Relaxed point defects in RbGaGe4Se10 (I-4)

Each is one defect in a periodic cell, named by the atoms that it adds and removes. Nearby atoms may have rearranged, and its site needn't be the most stable one. Unless it was free, the lattice is the bulk crystal's, which may come from another functional.

One Se vacancy (Ga3Ge12Rb3Se29, charge +2), relaxed in r2SCAN+rVV10:
47
Lattice="4.2946 4.2946 7.7306 -8.5892 8.5892 0 -12.8838 -4.2946 7.7306" pbc="T T T"
Ge -10.181 7.85 1.351
Se -5.102 1.781 2.562
Se -8.434 8.896 2.737
Se -11.604 6.775 2.826
Ga -4.239 -0.011 3.921
Ga -3.896 8.125 4.332
Se -6.107 -1.076 4.989
Se -4.474 4.249 5.012
Se -13.012 4.258 4.95
Se -11.235 0.92 5.175
Se -2.49 0.976 5.233
Se -5.992 7.675 5.273
Ge -12.22 2.617 6.437
Ge -13.718 5.951 6.421
Ge -3.506 2.668 6.478
Ge -5.087 5.911 6.565
Rb -8.286 0.515 7.247
Se -11.796 -1.703 7.303
Se -18.848 3.34 7.573
Se -1.603 3.439 7.664
Se -15.589 5.266 7.734
Se -3.29 6.924 7.74
Se -13.944 1.643 7.756
Se -10.379 3.304 7.76
Se 1.723 5.266 7.763
Se -12.006 6.902 7.756
Se -6.944 5.283 7.868
Se -5.133 10.233 7.894
Se -5.06 1.719 8.001
Rb -8.712 8.679 8.086
Ge -20.102 4.999 8.576
Ge -14.605 3.527 9.016
Ge -11.33 5.048 9.051
Ge -2.538 5.092 9.074
Ge -5.89 3.601 9.191
Se -16.35 2.488 10.224
Se -7.556 2.484 10.38
Se -9.736 6.084 10.397
Se -12.969 4.218 10.55
Se -4.244 4.54 10.602
Ga -8.676 4.264 11.531
Se -8.745 -0.171 12.515
Se -10.51 3.187 12.703
Se -15.238 5.465 12.655
Ge -9.467 1.548 13.954
Ge -16.502 6.879 14.07
Rb -12.864 4.194 15.332

One Se vacancy (Ga3Ge12Rb3Se29, charge -2), relaxed in r2SCAN+rVV10:
47
Lattice="4.2946 4.2946 7.7306 -8.5892 8.5892 0 -12.8838 -4.2946 7.7306" pbc="T T T"
Ge -10.365 7.864 1.313
Se -5.525 1.676 2.636
Se -12 6.761 2.562
Se -8.711 8.611 2.824
Ga -4.485 -0.103 3.853
Ga -4.351 8.619 3.88
Se -4.346 4.214 4.876
Se -6.126 -1.328 5.089
Se -2.66 0.913 5.064
Se -6.176 7.57 5.086
Se -11.176 0.68 5.278
Se -12.434 4.129 5.329
Ge -5.126 5.902 6.337
Ge -3.687 2.532 6.387
Ge -13.418 5.888 6.53
Ge -11.329 2.656 7.036
Rb -8.571 -0.234 7.494
Se -7.045 5.2 7.548
Se -3.344 6.767 7.626
Se -11.822 -1.741 7.657
Se -5.439 1.608 7.703
Se -5.426 10.287 7.744
Se -1.866 3.118 7.792
Se -15.338 5.151 7.789
Se 1.657 5.366 7.77
Rb -8.675 8.451 7.806
Se -11.926 7.039 7.925
Se -18.957 3.128 7.952
Se -13.335 1.748 8.285
Ge -6.204 3.473 8.955
Ge -11.193 4.908 8.997
Ge -2.83 4.921 9.032
Ge -19.88 5.022 9.083
Ge -14.361 3.578 9.349
Se -8.014 2.492 10.025
Se -16.235 2.568 10.344
Se -18.3 6.133 10.413
Se -9.594 6.135 10.4
Se -4.61 4.338 10.487
Se -12.919 4.735 10.775
Ga -8.621 4.286 11.596
Se -8.513 -0.025 12.729
Se -10.483 3.167 12.737
Se -15.473 5.197 13
Rb -11.373 6.612 13.422
Ge -9.371 1.678 14.141
Ge -16.478 6.876 14.25

One Se vacancy (Ga3Ge12Rb3Se29, charge +1, atomic moments summing to 0.6 μB), relaxed in r2SCAN+rVV10:
47
Lattice="4.2946 4.2946 7.7306 -8.5892 8.5892 0 -12.8838 -4.2946 7.7306" pbc="T T T"
Ge -10.13 7.873 1.383
Se -5.183 1.804 2.573
Se -11.687 6.8 2.759
Se -8.424 8.73 2.78
Ga -4.253 0.004 3.889
Ga -3.97 8.121 4.277
Se -13.087 4.268 4.914
Se -6.117 -0.998 5.045
Se -4.447 4.265 5.004
Se -11.184 0.99 5.082
Se -2.484 0.996 5.187
Se -6.057 7.611 5.208
Ge -12.238 2.621 6.366
Ge -13.719 5.976 6.407
Ge -3.527 2.646 6.455
Ge -5.115 5.906 6.547
Rb -8.453 0.334 7.413
Se -11.742 -1.732 7.491
Se -18.854 3.241 7.576
Se -10.366 3.345 7.629
Se -13.923 1.66 7.747
Se -1.643 3.432 7.663
Se -11.972 6.902 7.718
Se -15.569 5.303 7.756
Se 1.766 5.311 7.825
Se -3.36 6.93 7.775
Se -5.217 10.256 7.827
Se -5.144 1.694 7.909
Se -6.966 5.276 7.856
Rb -8.641 8.722 7.971
Ge -19.699 5.046 8.89
Ge -14.585 3.544 9.013
Ge -11.291 5.038 9.005
Ge -2.586 5.085 9.073
Ge -5.924 3.56 9.151
Se -16.328 2.472 10.192
Se -9.637 6.033 10.304
Se -7.54 2.448 10.41
Se -12.924 4.244 10.523
Se -4.266 4.434 10.589
Ga -8.66 4.231 11.568
Se -8.776 -0.098 12.598
Se -15.353 5.478 12.594
Se -10.453 3.229 12.813
Ge -9.346 1.628 14.109
Ge -16.496 6.923 14.105
Rb -12.911 4.239 15.258

One Ga vacancy (Ga2Ge12Rb3Se30, charge -3), loosely relaxed in r2SCAN+rVV10:
47
Lattice="4.2946 4.2946 7.7306 -8.5892 8.5892 0 -12.8838 -4.2946 7.7306" pbc="T T T"
Rb -4.375 4.265 0.108
Ge -10.393 7.791 1.395
Se -5.121 1.814 2.439
Se -11.946 6.708 2.556
Se -8.682 8.706 2.815
Ga -4.312 8.532 3.879
Se -4.539 4.112 4.914
Se -12.844 4.31 4.958
Se -6.223 -1.027 5.123
Se -11.105 1 5.147
Se -6.132 7.518 5.053
Se -2.615 0.747 5.259
Ge -13.682 6.079 6.337
Ge -3.514 2.482 6.365
Ge -12.142 2.648 6.444
Ge -5.06 5.88 6.367
Rb -8.466 -0.026 7.58
Se -1.731 3.358 7.646
Se -11.766 6.874 7.605
Se -3.318 6.899 7.575
Se -11.788 -1.716 7.663
Se -18.866 3.287 7.736
Rb -8.606 8.774 7.676
Se -5.267 10.313 7.728
Se -13.893 1.677 7.753
Se -5.285 1.712 7.828
Se -10.287 3.194 7.822
Se -15.41 5.285 7.809
Se -6.906 5.34 7.78
Se 1.7 5.353 7.774
Ge -11.218 5.057 9.014
Ge -2.482 5.159 9.004
Ge -14.531 3.533 9.099
Ge -5.886 3.612 9.082
Ge -19.862 5.015 9.058
Se -18.167 6.032 10.316
Se -9.606 6.112 10.349
Se -16.123 2.43 10.422
Se -7.556 2.557 10.368
Se -4.224 4.468 10.504
Se -12.825 4.252 10.561
Ga -8.601 4.322 11.595
Se -8.554 0.029 12.634
Se -15.389 5.331 12.793
Se -10.362 3.302 12.884
Ge -16.443 6.932 14.14
Ge -9.332 1.644 14.179

One Ga vacancy (Ga2Ge12Rb3Se30, charge -2, atomic moments summing to 0.6 μB), relaxed in r2SCAN+rVV10:
47
Lattice="4.2946 4.2946 7.7306 -8.5892 8.5892 0 -12.8838 -4.2946 7.7306" pbc="T T T"
Rb -4.435 4.251 0.154
Ge -10.41 7.738 1.354
Se -5.113 1.637 2.332
Se -12.009 6.656 2.479
Se -8.699 8.583 2.803
Ga -4.329 8.564 3.862
Se -4.674 4.062 4.855
Se -12.507 4.468 4.995
Se -6.159 7.513 5.009
Se -3.044 0.608 5.139
Se -5.65 -0.71 5.165
Se -11.013 1.044 5.199
Ge -3.738 2.444 6.344
Ge -5.119 5.861 6.314
Ge -13.43 6.14 6.419
Ge -12.044 2.707 6.487
Rb -8.482 -0.066 7.495
Se -1.834 3.178 7.527
Se -3.294 6.784 7.481
Se -13.922 1.791 7.631
Se -11.858 -1.725 7.714
Se -18.898 3.297 7.713
Se -15.322 5.416 7.684
Rb -8.544 8.706 7.672
Se -5.272 10.286 7.687
Se 1.661 5.334 7.812
Se -6.921 5.368 7.801
Se -11.672 6.915 7.839
Se -5.447 1.717 7.852
Se -10.245 3.19 7.965
Ge -2.514 5.035 8.904
Ge -14.527 3.61 9.023
Ge -5.943 3.642 9.129
Ge -19.887 5.001 9.069
Ge -11.138 5.047 9.178
Se -16.171 2.524 10.289
Se -18.199 6.05 10.307
Se -7.559 2.585 10.459
Se -4.179 4.385 10.493
Se -9.571 6.148 10.516
Se -12.877 4.268 10.577
Ga -8.557 4.344 11.732
Se -8.598 0.042 12.628
Se -15.395 5.317 12.78
Se -10.366 3.358 12.965
Ge -16.457 6.932 14.1
Ge -9.376 1.632 14.202

One interstitial Se atom (Ga3Ge12Rb3Se31, charge -2), loosely relaxed in r2SCAN+rVV10:
49
Lattice="4.2946 4.2946 7.7306 -8.5892 8.5892 0 -12.8838 -4.2946 7.7306" pbc="T T T"
Ge -10.283 7.511 1.327
Se -12.197 6.967 2.616
Se -5.423 2.015 2.679
Se -8.69 8.524 2.791
Ga -4.329 0.227 3.884
Se -4.058 4.313 4.916
Se -12.506 4.614 4.851
Se -6.068 7.526 4.997
Se -11.064 1.061 5.138
Se -6.063 -0.802 5.247
Se -2.46 1.06 5.152
Ge -12.063 2.816 6.325
Ge -4.993 5.962 6.329
Ge -13.573 6.067 6.431
Ge -3.473 2.671 6.497
Se 1.75 4.832 7.438
Se -13.891 1.847 7.511
Se -6.882 5.169 7.508
Se -3.225 6.889 7.625
Se -18.934 3.184 7.66
Se -15.507 5.359 7.655
Rb -8.566 8.4 7.729
Se -12.019 -1.822 7.788
Se -5.267 1.727 7.751
Se -10.246 3.365 7.768
Rb -8.731 -0.036 7.938
Se -1.672 3.239 7.923
Se -11.93 7.005 7.92
Se -5.428 9.555 8.408
Ge -14.571 3.603 8.951
Ge -5.96 3.604 9.027
Ge -19.851 4.855 9.012
Ge -11.22 5.081 9.116
Ge -2.627 5.112 9.068
Se -16.183 2.491 10.205
Se -6.105 8.159 10.177
Se -18.301 6.018 10.348
Se -7.561 2.545 10.352
Se -9.568 6.124 10.402
Se -12.923 4.245 10.516
Se -4.348 4.434 10.523
Ga -17.123 4.291 11.55
Ga -8.583 4.311 11.646
Se -8.251 0.049 12.476
Se -15.395 5.278 12.823
Se -10.355 3.268 12.896
Ge -9.271 1.473 13.99
Ge -16.742 6.804 14.194
Rb -12.867 4.274 15.369

One interstitial Se atom (Ga3Ge12Rb3Se31, charge -1, atomic moments summing to 0.6 μB), relaxed in r2SCAN+rVV10:
49
Lattice="4.2946 4.2946 7.7306 -8.5892 8.5892 0 -12.8838 -4.2946 7.7306" pbc="T T T"
Ge -10.372 7.646 1.307
Se -12.199 6.974 2.623
Se -5.425 2.013 2.699
Se -8.667 8.348 2.781
Ga -4.33 0.233 3.903
Se -4.084 4.316 4.921
Se -12.597 4.528 4.922
Se -11.03 1.103 5.113
Se -2.444 1.061 5.136
Se -6.052 7.557 5.057
Se -6.067 -0.831 5.242
Ge -12.074 2.758 6.397
Ge -13.601 6.05 6.434
Ge -4.988 5.954 6.356
Ge -3.473 2.666 6.482
Se 1.701 4.933 7.429
Se -6.881 5.175 7.545
Se -13.857 1.754 7.605
Se -15.507 5.255 7.612
Se -3.175 6.861 7.601
Se -5.266 1.708 7.729
Se -18.865 3.202 7.736
Rb -8.734 8.314 7.669
Se -10.245 3.345 7.804
Se -12.033 -1.812 7.855
Rb -8.729 -0.093 7.888
Se -1.68 3.223 7.923
Se -11.999 6.964 7.945
Se -5.622 9.783 8.03
Ge -14.557 3.557 8.98
Ge -5.94 3.577 9.015
Ge -19.844 4.872 9.068
Ge -11.239 5.051 9.137
Ge -2.606 5.1 9.071
Se -5.878 8.371 9.823
Se -16.206 2.509 10.24
Se -7.586 2.558 10.318
Se -18.312 6.045 10.41
Se -9.626 6.128 10.443
Se -12.927 4.219 10.549
Se -4.345 4.431 10.513
Ga -17.117 4.308 11.587
Ga -8.542 4.333 11.634
Se -8.253 0.055 12.528
Se -15.35 5.285 12.838
Se -10.309 3.299 12.899
Ge -9.265 1.522 14.027
Ge -16.568 6.849 14.203
Rb -12.827 4.205 15.418

One interstitial Se atom (Ga3Ge12Rb3Se31, charge -3, atomic moments summing to 0.7 μB), loosely relaxed in r2SCAN+rVV10:
49
Lattice="4.2946 4.2946 7.7306 -8.5892 8.5892 0 -12.8838 -4.2946 7.7306" pbc="T T T"
Ge -10.254 7.57 1.304
Se -12.152 7.005 2.607
Se -5.413 2.005 2.684
Se -8.667 8.583 2.777
Ga -4.342 0.211 3.922
Se -12.589 4.621 4.727
Se -4.092 4.326 4.929
Se -6.091 7.591 5.074
Se -11.075 1.068 5.153
Se -2.446 1.059 5.158
Se -6.088 -0.783 5.283
Ge -13.578 6.002 6.343
Ge -12.179 2.804 6.402
Ge -5.001 5.991 6.352
Ge -3.468 2.676 6.49
Se 1.785 4.888 7.406
Se -6.901 5.178 7.507
Se -15.467 5.232 7.614
Se -3.186 6.911 7.604
Se -14.091 1.528 7.672
Se -18.94 3.201 7.672
Se -10.108 3.384 7.71
Se -11.968 -1.781 7.752
Se -5.215 1.727 7.794
Rb -8.735 -0.029 7.866
Se -1.65 3.27 7.898
Se -11.94 6.912 7.867
Rb -8.586 8.4 7.924
Se -5.413 9.586 8.402
Ge -14.612 3.413 8.93
Ge -5.947 3.624 9.024
Ge -19.827 4.903 9.003
Ge -11.185 4.985 9.057
Ge -2.622 5.128 9.055
Se -5.999 8.221 10.203
Se -16.293 2.509 10.285
Se -7.517 2.558 10.363
Se -12.921 4.136 10.435
Se -18.299 6.08 10.361
Se -9.649 6.108 10.443
Se -4.35 4.5 10.52
Ga -17.147 4.338 11.581
Ga -8.55 4.344 11.655
Se -8.2 0.083 12.462
Se -10.35 3.257 12.845
Se -15.394 5.317 12.834
Ge -9.236 1.518 13.962
Ge -16.747 6.849 14.186
Rb -12.899 4.256 15.348

One interstitial Rb atom (Ga3Ge12Rb4Se30, charge +1), loosely relaxed in r2SCAN+rVV10:
49
Lattice="4.2946 4.2946 7.7306 -8.5892 8.5892 0 -12.8838 -4.2946 7.7306" pbc="T T T"
Ge -10.323 7.82 1.284
Se -5.279 1.776 2.566
Se -11.963 6.742 2.56
Se -8.649 8.487 2.799
Rb -9.55 3.582 3.029
Ga -4.325 -0.036 3.85
Ga -4.298 8.586 3.874
Se -12.945 4.23 4.924
Se -4.465 4.355 4.917
Se -2.541 1.097 4.994
Se -6.108 -0.991 5.137
Se -11.094 0.957 5.13
Se -6.134 7.64 5.132
Ge -3.623 2.673 6.338
Ge -12.155 2.591 6.433
Ge -13.64 5.948 6.4
Ge -5.081 6.03 6.44
Rb -8.737 8.691 7.427
Se -1.726 3.342 7.597
Rb -17.082 0.03 7.677
Se -5.363 1.741 7.66
Se -10.256 3.318 7.654
Se -15.49 5.229 7.696
Se 1.664 5.273 7.694
Se -11.88 6.897 7.671
Se -3.265 6.924 7.71
Se -5.371 10.267 7.676
Se -11.946 -1.735 7.775
Se -13.806 1.645 7.834
Se -18.911 3.229 7.793
Rb -8.617 -0.083 7.85
Se -6.868 5.464 7.906
Ge -5.971 3.56 9.046
Ge -2.606 5.033 8.992
Ge -11.193 5.051 8.996
Ge -14.521 3.549 9.069
Ge -19.849 4.999 9.078
Se -9.533 6.069 10.286
Se -16.154 2.503 10.367
Se -7.556 2.478 10.362
Se -18.244 6.07 10.387
Se -4.244 4.261 10.509
Se -12.856 4.378 10.517
Ga -8.611 4.259 11.583
Se -8.564 -0.021 12.668
Se -10.413 3.283 12.828
Se -15.373 5.246 12.869
Ge -9.353 1.653 14.122
Ge -16.431 6.882 14.144

One interstitial Ga atom (Ga4Ge12Rb3Se30, charge +3), loosely relaxed in r2SCAN+rVV10:
49
Lattice="4.2946 4.2946 7.7306 -8.5892 8.5892 0 -12.8838 -4.2946 7.7306" pbc="T T T"
Rb -4.435 4.238 0.233
Ge -10.139 7.849 1.258
Se -5.18 1.687 2.639
Se -11.693 6.705 2.612
Se -8.426 8.509 2.728
Ga -4.289 8.424 3.739
Ga -4.202 -0.118 3.875
Se -10.962 1.466 4.866
Se -4.392 4.188 4.962
Se -13.109 4.656 5.112
Se -5.924 7.616 5.219
Se -6.146 -0.816 5.285
Se -2.507 0.795 5.309
Ge -12.139 2.87 6.296
Ge -3.519 2.57 6.465
Ge -4.971 5.884 6.486
Ge -13.846 6.195 6.693
Se -13.876 1.647 7.449
Se -18.744 3.465 7.426
Rb -8.714 0.474 7.471
Se -10.287 3.772 7.52
Se -5.11 10.348 7.544
Se -11.8 -1.624 7.715
Se -1.638 3.297 7.702
Se -5.303 1.707 7.792
Se -6.852 5.328 7.816
Se 1.753 5.35 7.773
Se -3.284 6.878 7.819
Rb -8.428 8.713 7.758
Se -15.571 5.314 8.229
Se -12.487 7.121 8.636
Ge -19.742 5.047 8.939
Ge -14.541 3.175 9.042
Ge -5.888 3.587 9.1
Ge -2.557 4.996 9.076
Ge -11.146 5.133 9.201
Ga -14.177 6.006 10.213
Se -18.091 6 10.3
Se -7.572 2.585 10.379
Se -16.05 2.215 10.508
Se -9.574 6.228 10.453
Se -12.778 3.963 10.578
Se -4.196 4.235 10.591
Ga -8.431 4.406 11.625
Se -15.232 5.544 12.449
Se -8.717 0.196 12.508
Se -10.238 3.556 12.986
Ge -16.394 7.19 13.931
Ge -9.304 1.774 14.188

One interstitial Ga atom (Ga4Ge12Rb3Se30, charge +1), loosely relaxed in r2SCAN+rVV10:
49
Lattice="4.2946 4.2946 7.7306 -8.5892 8.5892 0 -12.8838 -4.2946 7.7306" pbc="T T T"
Rb -4.307 4.22 0.088
Ge -10.213 7.849 1.305
Se -5.287 1.774 2.619
Se -11.828 6.781 2.616
Se -8.534 8.633 2.761
Ga -4.264 -0.015 3.861
Ga -4.329 8.542 3.873
Se -4.322 4.277 4.94
Se -11.051 1.158 5.044
Se -13.011 4.389 4.984
Se -6.11 -0.936 5.145
Se -2.484 0.979 5.136
Se -6.108 7.58 5.141
Ge -3.542 2.616 6.422
Ge -12.158 2.708 6.39
Ge -5.042 5.947 6.432
Ge -13.667 6.061 6.481
Rb -8.654 0.176 7.564
Se -11.839 -1.671 7.693
Se -13.871 1.717 7.721
Se -5.29 1.676 7.744
Se -18.82 3.319 7.651
Se -1.688 3.298 7.731
Se -10.304 3.418 7.694
Se -6.904 5.277 7.738
Se 1.732 5.263 7.675
Rb -8.537 8.638 7.727
Se -5.211 10.293 7.717
Se -3.329 6.898 7.77
Se -15.478 5.419 7.934
Se -11.968 7.016 7.862
Ge -5.95 3.545 9.049
Ge -19.754 5.054 8.992
Ge -14.574 3.505 9.073
Ge -2.63 5.029 9.056
Ge -11.195 5.118 9.058
Se -7.614 2.533 10.34
Se -18.115 6.066 10.316
Ga -14.263 6.888 10.339
Se -16.156 2.443 10.397
Se -9.598 6.15 10.384
Se -4.287 4.263 10.549
Se -12.895 4.35 10.559
Ga -8.555 4.339 11.611
Se -8.548 0.043 12.612
Se -15.357 5.275 12.802
Se -10.349 3.389 12.897
Ge -9.3 1.699 14.12
Ge -16.404 6.957 14.093

One interstitial Ga atom (Ga4Ge12Rb3Se30, charge +2, atomic moments summing to 0.6 μB), relaxed in r2SCAN+rVV10:
49
Lattice="4.2946 4.2946 7.7306 -8.5892 8.5892 0 -12.8838 -4.2946 7.7306" pbc="T T T"
Rb -4.387 4.253 0.169
Ge -10.17 7.859 1.312
Se -5.213 1.731 2.621
Se -11.746 6.74 2.645
Se -8.451 8.564 2.757
Ga -4.307 8.456 3.814
Ga -4.227 -0.062 3.882
Se -11.005 1.343 4.931
Se -4.368 4.228 4.96
Se -13.119 4.535 5.031
Se -6.121 -0.858 5.23
Se -2.478 0.905 5.213
Se -6.02 7.587 5.196
Ge -12.146 2.822 6.319
Ge -3.519 2.597 6.449
Ge -5.007 5.906 6.476
Ge -13.723 6.155 6.593
Rb -8.69 0.35 7.521
Se -18.784 3.392 7.532
Se -10.258 3.625 7.533
Se -13.854 1.709 7.59
Se -11.79 -1.655 7.698
Se -1.646 3.317 7.705
Se -5.179 10.32 7.662
Se -5.277 1.687 7.785
Se -6.87 5.296 7.808
Se 1.755 5.345 7.787
Se -3.31 6.894 7.808
Rb -8.505 8.679 7.792
Se -15.476 5.422 8.135
Se -12.163 7.109 8.193
Ge -19.727 5.05 8.974
Ge -14.534 3.363 9.075
Ge -5.903 3.556 9.096
Ge -2.582 5.015 9.071
Ge -11.132 5.139 9.083
Se -18.071 6.017 10.311
Ga -14.156 6.411 10.295
Se -7.573 2.538 10.382
Se -9.562 6.175 10.41
Se -16.065 2.316 10.459
Se -12.788 4.168 10.555
Se -4.216 4.233 10.582
Ga -8.484 4.355 11.627
Se -8.678 0.094 12.578
Se -15.333 5.393 12.659
Se -10.275 3.48 12.975
Ge -16.419 7.058 14.035
Ge -9.298 1.73 14.181

One interstitial Ge atom (Ga3Ge13Rb3Se30, charge +2), relaxed in r2SCAN+rVV10:
49
Lattice="4.2946 4.2946 7.7306 -8.5892 8.5892 0 -12.8838 -4.2946 7.7306" pbc="T T T"
Ge -10.275 7.816 1.316
Se -11.968 6.825 2.586
Se -5.297 1.896 2.654
Se -8.608 8.495 2.825
Ga -4.237 0.062 3.858
Ga -4.257 8.529 3.86
Se -12.883 4.371 4.812
Se -11.073 1.018 4.929
Se -2.461 1.314 4.928
Se -4.578 4.479 5.037
Se -6.007 -0.834 5.216
Se -6.155 7.683 5.176
Ge -12.113 2.719 6.286
Ge -3.606 2.777 6.339
Ge -13.601 5.99 6.388
Ge -5.14 6.141 6.565
Rb -8.719 8.887 7.42
Se -5.309 1.684 7.633
Se -10.205 3.349 7.551
Se -1.732 3.519 7.61
Se -15.467 5.236 7.636
Rb -17.08 0.085 7.705
Se -13.749 1.686 7.656
Se -18.898 3.278 7.722
Se 1.655 5.251 7.738
Se -11.834 6.923 7.667
Se -5.333 10.25 7.727
Se -11.974 -1.72 7.795
Rb -8.681 -0.147 7.878
Se -3.523 7.104 8.06
Se -6.871 5.488 8.203
Ge -11.183 5.032 8.936
Ge -14.487 3.538 8.987
Ge -2.569 5.162 9.046
Ge -5.999 3.367 9.091
Ge -19.839 4.994 9.065
Se -16.085 2.462 10.327
Se -9.53 5.995 10.284
Ge -5.58 6.564 10.329
Se -18.197 6.016 10.369
Se -7.529 2.315 10.46
Se -12.822 4.32 10.457
Se -4.29 4.318 10.561
Ga -8.663 4.158 11.554
Se -8.672 -0.069 12.668
Se -10.409 3.263 12.878
Se -15.369 5.202 12.89
Ge -16.439 6.862 14.138
Ge -9.364 1.609 14.164

One interstitial Ge atom (Ga3Ge13Rb3Se30, charge +1, atomic moments summing to 0.6 μB), loosely relaxed in r2SCAN+rVV10:
49
Lattice="4.2946 4.2946 7.7306 -8.5892 8.5892 0 -12.8838 -4.2946 7.7306" pbc="T T T"
Ge -10.218 7.826 1.327
Se -5.265 1.852 2.633
Se -11.869 6.811 2.628
Se -8.54 8.54 2.81
Ga -4.244 0.03 3.875
Se -12.899 4.329 4.798
Se -11.085 1.016 4.908
Se -2.508 1.317 4.952
Se -6.074 -0.942 5.095
Se -6.121 7.727 5.133
Se -4.911 4.335 5.313
Ge -12.123 2.676 6.27
Ge -13.637 5.958 6.343
Ge -3.677 2.662 6.476
Ge -5.26 6.224 6.681
Rb -8.738 8.995 7.437
Se -1.738 3.64 7.497
Se -13.818 1.663 7.592
Se -10.229 3.31 7.56
Se -15.477 5.223 7.645
Se -11.868 6.876 7.639
Rb -17.145 0.006 7.737
Se -18.865 3.258 7.707
Se 1.716 5.255 7.736
Se -5.299 10.257 7.723
Se -11.893 -1.72 7.755
Rb -8.531 -0.071 7.766
Se -4.932 1.404 8.029
Se -3.511 7.121 8.085
Se -7 5.981 8.333
Ge -6.072 3.385 8.882
Ge -11.213 4.998 8.934
Ge -14.525 3.48 8.968
Ge -19.768 5.005 9.038
Ge -2.604 5.14 9.07
Se -16.11 2.41 10.33
Se -18.091 6.017 10.3
Se -9.653 6.009 10.347
Ge -5.486 6.707 10.308
Se -7.588 2.348 10.364
Se -12.849 4.232 10.433
Se -4.374 4.356 10.502
Ga -8.653 4.157 11.507
Ga -17.109 4.222 11.577
Se -8.592 -0.047 12.649
Se -10.381 3.279 12.898
Se -15.333 5.225 12.854
Ge -9.312 1.621 14.146
Ge -16.417 6.864 14.122

Se in place of one Rb atom (Ga3Ge12Rb2Se31, charge +1), loosely relaxed in r2SCAN+rVV10:
48
Lattice="4.2946 4.2946 7.7306 -8.5892 8.5892 0 -12.8838 -4.2946 7.7306" pbc="T T T"
Ge -10.29 7.803 1.218
Se -11.944 6.759 2.526
Se -5.315 1.817 2.708
Se -8.651 8.487 2.778
Ga -4.405 -0.112 3.758
Ga -4.279 8.519 3.889
Se -12.845 4.393 4.892
Se -4.083 4.185 5.008
Se -11.023 1.091 5.106
Se -6.052 7.438 5.062
Se -6.166 -0.919 5.178
Se -2.55 0.902 5.189
Ge -12.075 2.725 6.38
Ge -13.798 5.923 6.357
Ge -4.95 5.911 6.421
Se -10.358 7.695 6.496
Ge -3.507 2.624 6.665
Se -10.152 3.583 7.514
Se -5.385 10.248 7.604
Se -18.896 3.274 7.73
Se -15.585 5.254 7.723
Se 1.658 5.28 7.668
Se -3.128 6.821 7.651
Se -11.953 -1.71 7.805
Rb -17.102 0.051 7.776
Se -5.337 1.663 7.795
Se -13.652 1.763 7.85
Se -6.805 5.317 7.758
Rb -8.797 0.084 7.902
Se -12.154 7.036 7.922
Se -1.644 3.065 8.029
Ge -14.481 3.613 9.067
Ge -5.938 3.574 9.097
Ge -19.843 4.989 9.067
Ge -2.587 5.009 9.072
Ge -11.059 5.064 9.076
Se -9.425 6.149 10.281
Se -16.018 2.484 10.387
Se -7.555 2.519 10.408
Se -18.187 6.005 10.361
Se -12.886 4.685 10.489
Se -4.283 4.354 10.574
Ga -8.548 4.327 11.631
Se -8.536 0.028 12.643
Se -10.36 3.379 12.882
Se -15.388 5.246 12.885
Ge -9.343 1.67 14.127
Ge -16.463 6.907 14.141

Se in place of one Rb atom (Ga3Ge12Rb2Se31, charge -1), relaxed in r2SCAN+rVV10:
48
Lattice="4.2946 4.2946 7.7306 -8.5892 8.5892 0 -12.8838 -4.2946 7.7306" pbc="T T T"
Rb -4.323 4.274 0.124
Ge -10.296 7.837 1.334
Se -12.084 6.908 2.487
Se -5.432 1.906 2.716
Se -8.64 8.507 2.884
Ga -4.293 0.116 3.862
Ga -4.286 8.614 3.963
Se -12.726 4.219 4.885
Se -4.341 4.44 4.97
Se -6.067 -1.033 5.059
Se -2.548 1.08 5.184
Se -6.118 7.748 5.221
Se -11.104 0.857 5.268
Se -9.817 6.445 5.886
Ge -13.527 5.935 6.3
Ge -3.6 2.738 6.428
Ge -12.097 2.592 6.47
Ge -5.131 6.061 6.491
Se -11.428 6.901 7.387
Se -15.417 5.319 7.623
Rb -8.517 -0.088 7.729
Se -5.347 1.744 7.713
Se -5.388 10.314 7.673
Se -11.887 -1.701 7.843
Se -13.857 1.751 7.835
Se -1.773 3.33 7.826
Se -6.981 5.33 7.77
Se 1.71 5.339 7.77
Se -3.386 6.974 7.823
Se -10.255 3.126 7.873
Se -18.884 3.272 7.856
Ge -6.007 3.594 9.045
Ge -11.058 5.043 9.009
Ge -14.513 3.662 9.07
Ge -2.701 5.097 9.098
Ge -19.842 5.019 9.168
Se -7.619 2.505 10.354
Se -16.097 2.583 10.404
Se -18.174 6.098 10.4
Se -9.495 6.098 10.368
Se -12.894 4.699 10.456
Se -4.383 4.358 10.578
Ga -8.611 4.279 11.642
Se -8.472 0.069 12.727
Se -10.418 3.318 12.905
Se -15.354 5.344 12.91
Ge -9.324 1.706 14.195
Ge -16.439 6.944 14.232

Se in place of one Rb atom (Ga3Ge12Rb2Se31, charge -3), loosely relaxed in r2SCAN+rVV10:
48
Lattice="4.2946 4.2946 7.7306 -8.5892 8.5892 0 -12.8838 -4.2946 7.7306" pbc="T T T"
Se -5.293 1.897 2.534
Se -12.125 6.845 2.583
Se -8.627 8.103 2.605
Ga -4.282 0.133 3.828
Se -12.663 4.328 4.92
Se -6.056 7.625 4.932
Se -6.032 -1.011 5.117
Se -2.56 1.155 5.108
Se -11.034 0.974 5.169
Se -4.835 4.29 5.216
Ge -12.007 2.659 6.443
Ge -13.463 6.006 6.403
Ge -3.721 2.624 6.528
Ge -5.293 6.172 6.606
Se -5.972 9.905 7.414
Se -18.758 3.267 7.568
Se 1.675 5.109 7.605
Se -11.637 6.925 7.627
Se -13.788 1.701 7.7
Se -1.78 3.396 7.67
Se -15.369 5.286 7.661
Se -3.319 6.974 7.7
Rb -0.042 8.57 7.681
Se -11.979 -1.837 7.846
Rb -8.527 -0.07 7.848
Se -10.162 3.24 7.829
Se -8.038 8.511 7.794
Se -5.263 1.583 7.966
Se -7.078 6.255 8.192
Ge -6.01 3.775 8.919
Ge -6.12 11.809 8.859
Ge -14.462 3.548 9.014
Ge -19.796 4.807 8.999
Ge -11.095 5.087 9.027
Ge -2.698 5.104 9.053
Se -16.055 2.449 10.308
Se -18.222 5.971 10.294
Se -7.526 2.554 10.374
Se -12.833 4.407 10.479
Se -9.622 6.121 10.5
Se -4.245 4.284 10.585
Ga -17.062 4.253 11.567
Ga -8.568 4.262 11.63
Se -8.398 0.035 12.564
Se -15.34 5.363 12.76
Se -10.34 3.322 12.969
Ge -9.318 1.535 14.09
Ge -16.595 6.841 14.22
